Relaxed point defects in Bi14WO24 (P1)

Each is one defect in a periodic cell, named by the atoms that it adds and removes. Nearby atoms may have rearranged, and its site needn't be the most stable one. Unless it was free, the lattice is the bulk crystal's, which may come from another functional.

V in place of one Bi atom (Bi27O48VW2, charge -2, atomic moments summing to 1.8 μB), loosely relaxed in r2SCAN:
78
Lattice="-4.4464 4.3533 -8.6187 4.3207 -4.4281 -8.6546 -8.7793 -8.8181 -0.0147" pbc="T T T"
O -1.122 -1.428 -15.983
O -8.379 -6.845 -15.197
O -4.08 -2.438 -15.168
Bi -6.59 -7.708 -14.321
Bi -3.146 -0.703 -14.318
Bi -5.116 -4.117 -14.155
O -7.687 -9.01 -13.053
O -3.279 -4.735 -13.069
O -1.837 -1.818 -13.088
O -9.044 -4.826 -12.952
O -4.692 -9.091 -12.923
O -1.829 1.241 -12.887
O -6.3 -6.107 -12.839
O -4.638 -0.384 -12.804
Bi -5.876 -2.032 -11.759
V -7.642 -5.358 -11.684
Bi -2.152 -3.554 -11.726
Bi -5.738 -10.387 -11.613
Bi -0.557 0.157 -11.59
Bi -3.999 -6.956 -11.432
Bi -3.984 1.735 -11.331
O -8.432 -6.864 -10.766
O -7.518 -3.681 -10.817
O -4.095 -2.867 -10.85
O 0.428 -2.446 -10.712
O -5.144 -8.465 -10.058
O -2.487 -8.053 -10.105
O -5.555 -5.787 -10.073
O -2.821 -5.37 -10.149
O -2.425 0.698 -10.06
O -11.642 -5.406 -10.012
O -5.056 0.445 -9.862
O -9.292 -1.978 -9.499
Bi -4.465 -4.265 -8.927
W 0.501 -2.692 -8.943
O -6.245 -2.443 -8.872
W -7.995 -3.016 -8.82
Bi -3.583 -9.387 -8.689
Bi -6.535 -7.228 -8.743
Bi -10.187 -6.471 -8.673
Bi -1.483 -6.45 -8.704
O -8.381 -4.791 -8.553
O 0.1 -4.4 -8.587
Bi -3.584 -0.611 -8.567
Bi -6.479 1.508 -8.601
O 2.178 -2.337 -8.433
O -0.681 -1.609 -8.16
O -5.143 -8.394 -7.358
O -2.486 -7.989 -7.363
O -5.588 -5.724 -7.353
O -2.855 -5.309 -7.383
O -11.565 -5.306 -7.296
O -2.494 0.785 -7.269
O -5.126 0.332 -7.206
O -8.189 -2.598 -7.061
O -8.396 -6.946 -6.579
O -3.927 -2.419 -6.603
Bi -4.081 -6.765 -6.093
Bi -3.907 1.974 -5.943
Bi -7.467 -5.12 -5.812
Bi -2.238 -3.456 -5.82
Bi -5.83 -1.564 -5.804
Bi -5.71 -10.305 -5.729
Bi -0.514 0.114 -5.701
O -3.406 -4.703 -4.6
O -6.134 -6.251 -4.518
O -4.753 -0.351 -4.374
O -1.753 1.253 -4.426
O -7.632 -9.056 -4.315
O -6.218 -3.19 -4.293
O -1.795 -1.85 -4.341
Bi -6.464 -7.847 -3.019
Bi -4.931 -4.304 -3.017
Bi -3.03 -0.795 -3.005
O -8.263 -6.888 -2.17
O -3.925 -2.573 -2.168
O -1.176 -1.28 -1.373
Bi -8.7 -8.76 -0.08

V in place of one Bi atom (Bi27O48VW2, charge -4), loosely relaxed in r2SCAN:
78
Lattice="-4.4464 4.3533 -8.6187 4.3207 -4.4281 -8.6546 -8.7793 -8.8181 -0.0147" pbc="T T T"
O -0.906 -1.268 -15.614
O -4.144 -2.587 -15.276
O -8.212 -7.002 -15.068
Bi -3.006 -0.79 -14.575
Bi -4.971 -4.361 -14.391
Bi 0.106 -2.762 -14.392
V -6.977 -7.738 -14.074
O -7.669 -8.994 -13.087
O -1.868 -1.999 -13.119
O -6.338 -6.442 -13.019
O -1.804 1.049 -12.98
O -3.315 -4.731 -12.938
O -6.122 -3.409 -12.901
Bi -5.681 -1.572 -11.656
Bi -7.469 -5.259 -11.557
Bi -2.221 -3.545 -11.568
Bi -0.64 0.052 -11.522
Bi -5.644 -10.545 -11.435
Bi -3.876 -7.17 -11.36
Bi -3.981 1.797 -11.446
O -8.281 -7.133 -10.767
O -11.153 -5.627 -10.77
O -3.919 -2.511 -10.717
O -7.986 -2.423 -10.686
O 0.929 -2.818 -10.305
O -5.707 -5.821 -10.054
O -2.412 -8.098 -10.004
O -2.948 -5.407 -10.007
O -5.116 0.321 -10.045
O -2.42 0.676 -9.999
O -5.055 -8.527 -9.904
O -8.992 -4.395 -9.156
W -8.432 -2.705 -8.971
Bi -10.499 -6.26 -8.766
Bi -4.537 -4.476 -8.73
Bi 4.309 -4.432 -8.652
W 0.178 -2.479 -8.663
Bi -6.867 0.947 -8.747
Bi -3.38 -9.439 -8.556
Bi -6.58 -7.546 -8.638
Bi -1.413 -6.298 -8.55
O -9.822 -1.68 -8.495
Bi -3.519 -0.642 -8.544
O -7.573 -9.83 -8.177
O -0.177 -4.254 -8.173
O -1.444 -1.811 -8.052
O -6.998 -2.835 -7.904
O -5.541 -5.885 -7.359
O -2.392 -8.003 -7.253
O -2.922 -5.311 -7.313
O -5.1 -8.521 -7.189
O -2.619 0.881 -7.217
O -5.277 0.276 -7.074
O -8.442 -6.841 -6.552
O -4.019 -2.516 -6.527
O -10.068 -3.906 -6.365
Bi -4.122 -6.877 -5.921
Bi -5.858 -10.356 -5.8
Bi -2.181 -3.442 -5.816
Bi -0.602 0.15 -5.845
Bi -7.507 -5.104 -5.737
Bi -5.796 -1.582 -5.693
O -7.501 -9.098 -4.664
O -6.055 -6.251 -4.646
O -0.209 -4.752 -4.487
O -4.676 -9.188 -4.447
O -3.262 -4.69 -4.419
O -1.691 -1.795 -4.379
O -4.624 -0.334 -4.365
O -1.623 1.094 -4.213
O -6.172 -3.143 -4.077
O -8.619 -4.858 -3.894
Bi -6.48 -7.999 -3.105
Bi -4.834 -4.354 -2.914
Bi -2.812 -0.754 -2.872
O -3.767 -2.659 -2.106
O -8.242 -7.133 -2.019
O -0.787 -1.122 -1.697

V in place of one Bi atom (Bi27O48VW2, charge -3, atomic moments summing to 2.5 μB), loosely relaxed in r2SCAN:
78
Lattice="-4.4464 4.3533 -8.6187 4.3207 -4.4281 -8.6546 -8.7793 -8.8181 -0.0147" pbc="T T T"
O -1.12 -1.423 -15.978
O -8.345 -6.838 -15.205
O -4.14 -2.387 -15.16
Bi -6.572 -7.727 -14.329
Bi -3.135 -0.686 -14.313
Bi -5.129 -4.075 -14.092
O -7.691 -9.012 -13.061
O -1.87 -1.835 -13.057
O -3.244 -4.778 -13.045
O -9.029 -4.852 -12.926
O -1.848 1.211 -12.884
O -6.313 -6.118 -12.842
O -4.606 -0.327 -12.777
Bi -5.876 -2.053 -11.775
V -7.619 -5.39 -11.662
Bi -2.158 -3.56 -11.691
Bi -5.737 -10.393 -11.637
Bi -0.565 0.138 -11.589
Bi -3.995 -6.965 -11.415
Bi -3.985 1.663 -11.396
O -8.451 -6.863 -10.78
O -7.466 -3.697 -10.808
O -4.044 -2.849 -10.77
O 0.448 -2.446 -10.732
O -2.438 -8.088 -10.146
O -5.597 -5.811 -10.116
O -2.858 -5.411 -10.113
O -2.446 0.673 -10.097
O -5.105 -8.475 -10.048
O -11.621 -5.411 -10.018
O -5.09 0.439 -9.893
O -9.29 -1.987 -9.536
W 0.551 -2.637 -8.958
Bi -4.509 -4.295 -8.913
O -6.26 -2.43 -8.857
W -8.003 -3.031 -8.841
Bi -3.581 -9.416 -8.689
Bi -6.512 -7.269 -8.696
Bi -10.186 -6.491 -8.702
Bi -1.482 -6.459 -8.695
O -8.441 -4.8 -8.606
Bi -3.627 -0.629 -8.582
Bi -6.48 1.526 -8.62
O -0.086 -4.251 -8.523
O 2.273 -2.489 -8.502
O -0.43 -1.351 -8.208
O -2.513 -7.98 -7.417
O -5.614 -5.747 -7.39
O -5.153 -8.509 -7.349
O -11.54 -5.334 -7.287
O -2.825 -5.314 -7.342
O -2.504 0.758 -7.28
O -5.143 0.337 -7.233
O -8.223 -2.636 -7.079
O -3.925 -2.391 -6.654
O -8.355 -6.964 -6.595
Bi -3.948 -6.769 -6.005
Bi -3.883 1.966 -5.966
Bi -2.237 -3.442 -5.875
Bi -7.418 -5.138 -5.813
Bi -5.853 -1.562 -5.805
Bi -5.683 -10.29 -5.748
Bi -0.507 0.113 -5.723
O -3.415 -4.663 -4.656
O -1.753 1.28 -4.462
O -7.605 -9.049 -4.362
O -6.141 -6.203 -4.423
O -4.73 -0.38 -4.4
O -9.015 -4.678 -4.298
O -6.2 -3.205 -4.326
O -1.795 -1.849 -4.35
Bi -6.474 -7.87 -3.01
Bi -4.939 -4.321 -3.011
Bi -3.032 -0.793 -3.017
O -8.301 -6.963 -2.183
O -3.919 -2.559 -2.17
O -1.191 -1.259 -1.363
Bi -8.692 -8.765 -0.104

V in place of one Bi atom (Bi27O48VW2, charge -1, atomic moments summing to 0.9 μB), loosely relaxed in r2SCAN:
78
Lattice="-4.4464 4.3533 -8.6187 4.3207 -4.4281 -8.6546 -8.7793 -8.8181 -0.0147" pbc="T T T"
O -1.101 -1.447 -15.987
O -8.431 -6.917 -15.211
O -4.006 -2.453 -15.176
Bi -6.638 -7.782 -14.35
Bi -3.107 -0.677 -14.324
Bi -5.053 -4.093 -14.177
O -7.713 -9.081 -13.084
O -3.235 -4.715 -13.09
O -9.097 -4.878 -12.969
O -1.801 -1.708 -13.004
O -4.709 -9.101 -12.917
O -1.877 1.209 -12.943
O -6.417 -6.123 -12.838
O -4.633 -0.383 -12.838
V -7.727 -5.389 -11.777
Bi -5.79 -2.015 -11.807
Bi -2.125 -3.568 -11.708
Bi -5.769 -10.39 -11.611
Bi -0.622 0.083 -11.649
Bi -3.957 -6.973 -11.395
Bi -3.998 1.757 -11.333
O -7.487 -3.844 -10.992
O -8.421 -6.81 -10.895
O -4.042 -2.84 -10.843
O 0.395 -2.398 -10.684
O -2.749 -5.344 -10.161
O -2.468 -8.047 -10.089
O -2.429 0.677 -10.107
O -5.123 -8.494 -10.049
O -5.425 -5.836 -9.992
O -11.668 -5.443 -9.996
O -5.07 0.423 -9.89
O -9.262 -2.077 -9.693
Bi -4.407 -4.266 -8.89
O -6.273 -2.578 -8.907
W 0.541 -2.646 -8.917
W -8.041 -3.027 -8.778
Bi -3.581 -9.384 -8.669
Bi -6.499 -7.224 -8.707
Bi -10.204 -6.475 -8.663
Bi -1.445 -6.446 -8.707
O -8.389 -4.799 -8.557
Bi -3.587 -0.609 -8.606
Bi -6.474 1.496 -8.596
O -0.079 -4.273 -8.503
O 2.273 -2.505 -8.491
O -0.423 -1.392 -8.102
O -5.134 -8.396 -7.358
O -2.476 -7.975 -7.354
O -2.845 -5.321 -7.377
O -5.574 -5.719 -7.309
O -11.501 -5.284 -7.264
O -2.504 0.81 -7.317
O -5.123 0.304 -7.227
O -8.329 -2.487 -7.101
O -8.381 -6.941 -6.573
O -3.909 -2.416 -6.61
Bi -4.032 -6.737 -6.082
Bi -3.885 1.959 -5.941
Bi -5.756 -10.34 -5.769
Bi -7.457 -5.129 -5.767
Bi -2.22 -3.438 -5.806
Bi -5.797 -1.56 -5.797
Bi -0.52 0.123 -5.701
O -3.395 -4.718 -4.624
O -6.159 -6.226 -4.451
O -4.716 -0.343 -4.406
O -1.784 1.262 -4.43
O -7.63 -9.08 -4.343
O -6.208 -3.184 -4.279
O -1.804 -1.868 -4.308
Bi -6.513 -7.853 -3
Bi -4.909 -4.301 -3.02
Bi -3.025 -0.786 -2.991
O -8.317 -6.954 -2.153
O -3.946 -2.544 -2.141
O -1.197 -1.276 -1.375
Bi -8.725 -8.746 -0.087

V in place of one Bi atom (Bi27O48VW2, charge +1, atomic moments summing to 0.7 μB), loosely relaxed in r2SCAN:
78
Lattice="-4.4464 4.3533 -8.6187 4.3207 -4.4281 -8.6546 -8.7793 -8.8181 -0.0147" pbc="T T T"
O -1.13 -1.574 -15.979
O -4.114 -2.541 -15.193
O -8.292 -6.873 -15.027
O -5.528 -7.354 -14.768
V -7.053 -8.041 -14.619
Bi -4.991 -4.337 -14.375
Bi -3.074 -0.827 -14.372
O -3.23 -4.775 -13.09
O -1.806 -1.978 -13.132
O -7.381 -8.656 -13.038
O -6.117 -3.256 -12.885
O -4.502 -0.337 -12.798
O -1.805 1.271 -12.797
Bi -7.377 -5.212 -11.613
Bi -2.243 -3.589 -11.631
Bi -5.768 -10.425 -11.492
Bi -5.694 -1.617 -11.545
Bi -0.513 0.241 -11.478
Bi -3.884 -7.212 -11.382
Bi -3.824 1.744 -11.296
O -3.976 -2.627 -10.699
O 0.181 -2.441 -10.593
O -8.451 -6.853 -10.533
O -7.934 -2.461 -10.238
O -2.456 -8.128 -10.003
O -5.681 -5.812 -9.951
O -2.937 -5.412 -10.011
O -2.22 0.694 -10.046
O -5.125 -8.478 -9.909
O -11.698 -5.456 -9.887
O -4.872 0.383 -9.811
O -10.412 -2.205 -8.971
W 0.461 -2.66 -8.845
Bi -4.463 -4.44 -8.724
Bi -6.508 -7.341 -8.617
Bi -1.502 -6.452 -8.613
W -8.693 -2.599 -8.635
O 2.209 -2.4 -8.558
Bi -6.44 1.372 -8.606
Bi -3.553 -9.456 -8.528
Bi -10.126 -6.276 -8.491
Bi -3.344 -0.602 -8.522
O 0.013 -4.327 -8.374
O -8.449 -4.339 -8.212
O -0.546 -1.48 -7.955
O -7.864 -1.362 -7.62
O -2.425 -8.041 -7.284
O -5.569 -5.804 -7.261
O -2.91 -5.32 -7.325
O -2.479 0.971 -7.272
O -5.074 0.202 -7.152
O -5.14 -8.45 -7.138
O -11.505 -4.951 -7.147
O -3.897 -2.464 -6.601
O -8.543 -6.778 -6.47
Bi -4.082 -6.838 -5.894
Bi -2.201 -3.441 -5.769
Bi -4.146 1.702 -5.781
Bi -5.838 -10.226 -5.655
Bi -7.467 -5.084 -5.688
Bi -5.774 -1.585 -5.723
Bi -0.601 0.177 -5.648
O -6.106 -6.305 -4.514
O -3.316 -4.66 -4.454
O -4.619 -0.256 -4.48
O -7.573 -9.1 -4.382
O -4.737 -9.062 -4.3
O -1.783 -1.776 -4.349
O -1.816 1.24 -4.286
O -6.166 -3.123 -4.062
O -8.592 -4.878 -3.82
Bi -6.538 -7.844 -2.985
Bi -4.853 -4.317 -2.9
Bi -2.968 -0.786 -2.921
O -8.517 -7.268 -2.085
O -3.856 -2.596 -2.087
O -1.22 -1.341 -1.388
Bi -8.847 -8.738 -0.186

Cr in place of one Bi atom (Bi27CrO48W2, charge +3), loosely relaxed in r2SCAN:
78
Lattice="-4.4464 4.3533 -8.6187 4.3207 -4.4281 -8.6546 -8.7793 -8.8181 -0.0147" pbc="T T T"
O -1.157 -1.525 -15.945
O -4.074 -2.461 -15.22
O -8.331 -6.932 -14.976
Cr -7.134 -7.998 -14.494
Bi -4.925 -4.254 -14.457
O -5.725 -7.215 -14.404
Bi -3.069 -0.72 -14.312
O -3.278 -4.723 -13.086
O -7.519 -8.591 -12.993
O -6.113 -3.331 -12.971
O -1.854 -1.873 -13.008
O -1.951 1.199 -12.891
O -4.628 -0.343 -12.801
Bi -7.42 -5.399 -11.715
Bi -2.291 -3.56 -11.615
Bi -5.752 -1.675 -11.587
Bi -5.754 -10.462 -11.457
Bi -0.722 0.206 -11.49
Bi -3.783 -7.223 -11.438
Bi -4.101 1.829 -11.334
O -8.093 -3.525 -10.755
O -4.018 -2.6 -10.705
O -8.686 -6.748 -10.561
O 0.03 -2.3 -10.545
O -2.359 -8.123 -10.065
O -3.092 -5.467 -9.981
O -2.306 0.678 -10.004
O -6.066 -5.569 -9.883
O -11.727 -5.463 -9.872
O -5.02 0.401 -9.851
O -4.996 -8.323 -9.816
W -8.206 -3.006 -8.993
O -9.394 -1.701 -8.882
Bi -4.542 -13.1 -8.827
O 2.291 -2.708 -8.793
W 0.498 -2.556 -8.844
Bi -10.195 -6.449 -8.692
Bi -4.564 -4.365 -8.724
Bi -1.527 -6.299 -8.615
Bi -6.512 1.466 -8.568
Bi -3.495 -9.341 -8.537
Bi -6.518 -7.34 -8.539
Bi -3.545 -0.599 -8.536
O -6.608 -2.442 -8.426
O -0.286 -4.044 -8.233
O -8.718 -4.417 -8.05
O -0.009 -1.131 -7.898
O -2.436 -7.903 -7.328
O -5.526 -5.839 -7.28
O -2.602 0.945 -7.27
O -2.896 -5.228 -7.239
O -5.194 0.225 -7.153
O -5.1 -8.515 -7.13
O -11.44 -4.813 -6.935
O -8.37 -6.937 -6.474
O -3.907 -2.415 -6.55
Bi -4.01 -6.778 -5.89
Bi -2.21 -3.458 -5.757
Bi -4.165 1.687 -5.779
Bi -5.962 -10.209 -5.665
Bi -7.463 -5.178 -5.652
Bi -5.765 -1.616 -5.741
Bi -0.65 0.193 -5.661
O -6.074 -6.326 -4.478
O -3.31 -4.696 -4.463
O -4.608 -0.267 -4.521
O -7.608 -9.138 -4.402
O -1.842 1.31 -4.277
O -4.842 -9.148 -4.248
O -1.72 -1.858 -4.157
O -6.149 -3.148 -4.059
O -8.599 -4.9 -3.806
Bi -6.502 -7.905 -3.024
Bi -3.014 -0.758 -2.918
Bi -4.829 -4.295 -2.841
O -8.521 -7.306 -2.06
O -3.901 -2.532 -2.053
O -1.231 -1.273 -1.364

Cr in place of one Bi atom (Bi27CrO48W2, charge +1, atomic moments summing to 1.8 μB), loosely relaxed in r2SCAN:
78
Lattice="-4.4464 4.3533 -8.6187 4.3207 -4.4281 -8.6546 -8.7793 -8.8181 -0.0147" pbc="T T T"
O -1.018 -1.545 -15.958
O -4.059 -2.491 -15.267
O -8.723 -7.168 -15.134
Bi -4.909 -4.306 -14.487
Cr -7.332 -8.003 -14.355
Bi -3.08 -0.757 -14.358
Bi 0.137 -2.737 -14.324
O -6.455 -6.652 -13.603
O -1.873 -2.008 -13.154
O -7.859 -9.063 -13.115
O -6.092 -3.305 -13.058
O -9.168 -4.831 -12.981
O -3.336 -4.795 -12.992
O -4.635 -0.409 -12.907
O -1.927 1.19 -12.837
Bi -7.341 -5.42 -11.909
Bi -2.284 -3.604 -11.61
Bi -5.728 -1.688 -11.61
Bi -5.715 -10.387 -11.493
Bi -0.692 0.148 -11.464
Bi -3.827 -7.157 -11.405
Bi -3.923 1.905 -11.186
O -8.303 -7.015 -10.789
O -8.057 -3.131 -10.727
O -4.004 -2.63 -10.718
O 0.357 -2.515 -10.669
O -2.39 -8.1 -10.02
O -5.639 -5.877 -9.978
O -2.906 -5.389 -10.016
O -2.308 0.835 -9.95
O -5.002 -8.539 -9.918
O -11.752 -5.383 -9.79
O -4.95 0.388 -9.846
W -8.248 -2.763 -8.977
W 0.372 -2.596 -8.887
O -9.627 -1.656 -8.75
Bi -6.442 -7.434 -8.672
Bi -4.484 -4.464 -8.719
Bi -4.495 -13.097 -8.63
Bi -3.425 -9.461 -8.578
Bi -1.444 -6.399 -8.617
Bi -6.422 1.424 -8.601
Bi -3.384 -0.529 -8.525
Bi -10.199 -6.212 -8.357
O 0.019 -4.278 -8.371
O 2.013 -2.132 -8.361
O -6.739 -1.996 -8.427
O -0.859 -1.465 -8.241
O -8.494 -4.309 -8.114
O -2.386 -7.994 -7.28
O -5.557 -5.895 -7.292
O -2.902 -5.323 -7.316
O -5.039 -8.536 -7.212
O -11.382 -4.646 -7.207
O -2.52 1.042 -7.194
O -5.115 0.237 -7.098
O -3.937 -2.508 -6.555
O -8.562 -6.797 -6.449
Bi -4.016 -6.914 -5.944
Bi -5.738 -1.616 -5.76
Bi -5.909 -10.319 -5.705
Bi -7.417 -5.147 -5.697
Bi -2.191 -3.46 -5.745
Bi -0.592 0.156 -5.6
O -6.13 -6.345 -4.478
O -4.645 -0.302 -4.455
O -3.272 -4.682 -4.426
O -1.783 -1.784 -4.33
O -7.689 -9.072 -4.227
O -1.756 1.168 -4.191
O -6.128 -3.146 -4.069
O -8.76 -4.749 -4.012
Bi -6.542 -7.84 -2.954
Bi -4.828 -4.325 -2.881
Bi -2.97 -0.782 -2.899
O -8.334 -6.969 -1.99
O -3.847 -2.614 -2.047
O -1.216 -1.311 -1.363

Cr in place of one Bi atom (Bi27CrO48W2, charge -1, atomic moments summing to 3.3 μB), loosely relaxed in r2SCAN:
78
Lattice="-4.4464 4.3533 -8.6187 4.3207 -4.4281 -8.6546 -8.7793 -8.8181 -0.0147" pbc="T T T"
Bi -0.178 -0.048 -17.19
O -1.296 -1.51 -15.927
O -8.499 -7.14 -15.132
O -4.224 -2.516 -15.138
Bi -3.155 -0.851 -14.387
Bi -6.622 -7.91 -14.318
Bi -5.076 -4.39 -14.291
O -1.88 -2.015 -13.174
O -8.748 -4.72 -13.123
O -6.18 -6.205 -13.006
O -7.61 -9.082 -12.878
O -3.384 -4.768 -12.877
O -4.737 -0.439 -12.917
O -6.213 -3.465 -12.781
O -1.778 1.47 -12.563
Cr -7.25 -5.132 -11.822
Bi -5.802 -10.359 -11.603
Bi -2.247 -3.485 -11.613
Bi -5.76 -1.613 -11.514
Bi -9.143 -8.47 -11.371
Bi -4.02 -6.796 -11.406
Bi -3.794 1.935 -11.303
O -8.111 -6.635 -10.892
O -3.924 -2.437 -10.72
O -8.039 -3.726 -10.583
O 0.349 -2.53 -10.613
O -5.728 -5.571 -10.298
O -5.14 -8.366 -10.047
O -2.478 -8.001 -10.013
O -2.975 -5.369 -9.992
O -5.081 0.219 -9.951
O -11.683 -5.313 -9.939
O -2.435 0.834 -9.858
O -9.372 -1.596 -9.076
Bi -6.672 -7.229 -8.985
W -8.241 -2.962 -8.976
W 0.418 -2.682 -8.828
Bi -3.616 -9.351 -8.702
Bi -4.49 -4.363 -8.656
Bi -6.475 1.365 -8.706
Bi -1.511 -6.448 -8.562
Bi -3.471 -0.644 -8.586
Bi -10.242 -6.453 -8.42
O 0.154 -4.406 -8.413
O -6.65 -2.411 -8.389
O 2.054 -2.243 -8.27
O -0.887 -1.725 -8.058
O -8.91 -4.175 -7.851
O -5.603 -5.784 -7.427
O -5.152 -8.477 -7.283
O -2.89 -5.265 -7.315
O -2.454 -8.037 -7.242
O -11.738 -5.381 -7.226
O -5.048 0.31 -7.241
O -2.404 0.767 -7.136
O -8.538 -6.855 -6.556
O -4.005 -2.575 -6.538
Bi -4.141 -7.039 -5.943
Bi -7.428 -5.187 -5.778
Bi -4.081 1.813 -5.846
Bi -5.625 -10.306 -5.654
Bi -2.216 -3.517 -5.72
Bi -5.738 -1.586 -5.725
Bi -0.561 0.088 -5.651
O -6.187 -6.426 -4.565
O -1.788 -1.754 -4.382
O -4.624 -0.308 -4.435
O -9.043 -4.742 -4.326
O -3.257 -4.658 -4.304
O -1.768 1.166 -4.275
O -6.152 -3.107 -4.188
O -7.726 -9.103 -4.119
Bi -2.98 -0.749 -2.963
Bi -6.587 -7.83 -2.888
Bi -4.93 -4.243 -2.894
O -8.264 -6.778 -2.072
O -3.879 -2.572 -2.076
O -1.148 -1.402 -1.326

Cr in place of one Bi atom (Bi27CrO48W2, charge -3, atomic moments summing to 3.4 μB), relaxed in r2SCAN:
78
Lattice="-4.4464 4.3533 -8.6187 4.3207 -4.4281 -8.6546 -8.7793 -8.8181 -0.0147" pbc="T T T"
O -1.233 -1.429 -15.816
O -3.957 -2.613 -15.178
O -8.403 -6.479 -15.033
Bi -5.041 -4.397 -14.401
Bi 0.482 -2.145 -14.422
Bi -3.081 -0.809 -14.402
Cr -6.858 -7.173 -14.014
O -4.982 -7.528 -13.724
O -7.876 -8.998 -13.361
O -1.794 -1.809 -13.071
O -3.273 -4.826 -13.013
O -6.122 -3.235 -13
O -1.843 1.266 -12.888
O -4.651 -0.366 -12.814
Bi -3.971 -7.322 -11.786
Bi -7.412 -5.264 -11.809
Bi -2.247 -3.575 -11.65
Bi -0.515 0.099 -11.715
Bi -5.768 -1.639 -11.551
Bi -5.725 -10.406 -11.475
Bi -3.975 1.77 -11.277
O -8.254 -7.077 -10.758
O -4.055 -2.658 -10.776
O 0.417 -2.563 -10.703
O -8.629 -2.369 -10.372
O -5.229 -8.603 -10.042
O -2.318 -8.13 -9.989
O -5.506 -5.855 -10.03
O -11.533 -5.257 -10.032
O -2.73 -5.19 -9.993
O -5.069 0.249 -9.958
O -2.432 0.835 -9.956
W 0.434 -2.741 -8.922
Bi -6.483 -7.328 -8.795
Bi -4.42 -4.431 -8.8
Bi -1.48 -6.511 -8.72
Bi -10.168 -6.459 -8.629
O 0.475 -4.489 -8.553
W -8.713 -2.604 -8.61
Bi -3.432 -0.624 -8.53
Bi -6.413 1.388 -8.484
Bi -3.561 -9.474 -8.429
O -6.85 -10.795 -8.346
O -8.189 -4.276 -8.266
O -1.017 -1.97 -8.211
O -10.413 -2.376 -8.098
O -7.659 -1.369 -7.85
O -11.577 -5.402 -7.353
O -2.918 -5.324 -7.364
O -5.114 -8.353 -7.277
O -2.347 -8.072 -7.293
O -5.587 -5.716 -7.304
O -2.285 0.76 -7.296
O -5.026 0.253 -7.233
O -8.549 -6.855 -6.499
O -3.872 -2.392 -6.545
Bi -4.136 -6.733 -5.926
Bi -2.197 -3.477 -5.778
Bi -5.86 -10.207 -5.687
Bi -7.495 -5.118 -5.75
Bi -5.723 -1.48 -5.731
Bi -0.614 0.137 -5.713
O -6.02 -6.315 -4.66
O -3.367 -4.686 -4.524
O -1.82 1.208 -4.378
O -7.75 -9.01 -4.263
O -6.243 -3.199 -4.26
O -1.775 -1.899 -4.272
O -4.934 -9.022 -4.155
O -4.682 -0.397 -4.242
O -8.247 -5.169 -3.621
Bi -6.615 -7.801 -3.002
Bi -4.969 -4.302 -2.939
Bi -2.993 -0.808 -2.937
O -3.946 -2.583 -2.111
O -8.706 -7.308 -1.903
O -0.97 -1.443 -1.232
Bi -8.665 -8.753 -0.073

Cr in place of one Bi atom (Bi27CrO48W2, charge -2, atomic moments summing to 2.7 μB), loosely relaxed in r2SCAN:
78
Lattice="-4.4464 4.3533 -8.6187 4.3207 -4.4281 -8.6546 -8.7793 -8.8181 -0.0147" pbc="T T T"
O -1.178 -1.487 -15.961
O -8.356 -6.94 -15.212
O -4.111 -2.556 -15.156
Bi -3.11 -0.825 -14.368
Bi -6.61 -7.952 -14.343
Bi -5.088 -4.331 -14.253
O -7.846 -9.122 -13.122
O -1.86 -1.972 -13.102
O -6.237 -6.226 -12.945
O -9.173 -4.976 -12.935
O -3.422 -4.802 -12.895
O -4.699 -0.386 -12.948
O -4.806 -9.005 -12.759
O -6.152 -3.304 -12.784
O -1.892 1.144 -12.793
Bi -7.507 -5.189 -11.584
Bi -2.298 -3.541 -11.61
Bi -5.765 -10.408 -11.485
Bi -5.777 -1.555 -11.541
Bi -0.585 0.047 -11.547
Bi -4.029 -7.031 -11.347
Bi -3.829 1.908 -11.308
O -8.266 -7.1 -10.732
O 0.287 -2.721 -10.662
O -3.906 -2.439 -10.675
O -8.318 -2.342 -10.589
O -5.648 -5.889 -10.068
O -2.382 0.739 -9.996
O -5.072 -8.542 -9.944
O -2.441 -8.012 -9.912
O -11.653 -5.432 -9.95
O -2.967 -5.325 -9.878
O -5.008 0.371 -9.931
W 0.386 -2.621 -8.883
W -8.374 -2.688 -8.841
Bi -6.587 -7.48 -8.749
O -8.662 -4.441 -8.625
Bi -4.556 -4.439 -8.639
Bi -3.479 -0.622 -8.622
Bi -6.428 1.443 -8.636
Bi -3.516 -9.49 -8.549
Bi -10.197 -6.462 -8.537
Bi -1.57 -6.417 -8.513
O 2.074 -2.225 -8.477
O -0.724 -1.331 -8.357
O -0.086 -4.19 -8.163
O -6.756 -2.245 -8.223
O -9.671 -1.696 -8.094
O -5.579 -6.004 -7.494
O -11.584 -5.3 -7.264
O -5.159 -8.575 -7.208
O -2.622 -7.932 -7.184
O -5.098 0.283 -7.225
O -2.471 0.812 -7.229
O -3.078 -5.344 -7.141
O -8.412 -6.982 -6.625
Cr -4.211 -6.956 -6.517
O -4.014 -2.592 -6.519
Bi -4.025 1.852 -5.887
Bi -5.732 -10.414 -5.756
Bi -2.218 -3.498 -5.692
Bi -5.753 -1.593 -5.725
Bi -0.548 0.07 -5.701
Bi -7.274 -5.469 -5.438
O -5.228 -6.505 -5.022
O -4.599 -0.3 -4.464
O -1.764 -1.764 -4.374
O -7.631 -9.118 -4.349
O -1.681 1.205 -4.319
O -6.135 -3.14 -4.16
O -3.055 -4.446 -4.048
Bi -6.513 -7.571 -3.335
Bi -2.977 -0.72 -2.994
Bi -4.862 -4.188 -2.851
O -4.003 -2.426 -1.985
O -8.383 -6.922 -1.932
O -1.153 -1.319 -1.365
Bi -8.699 -8.754 -0.097
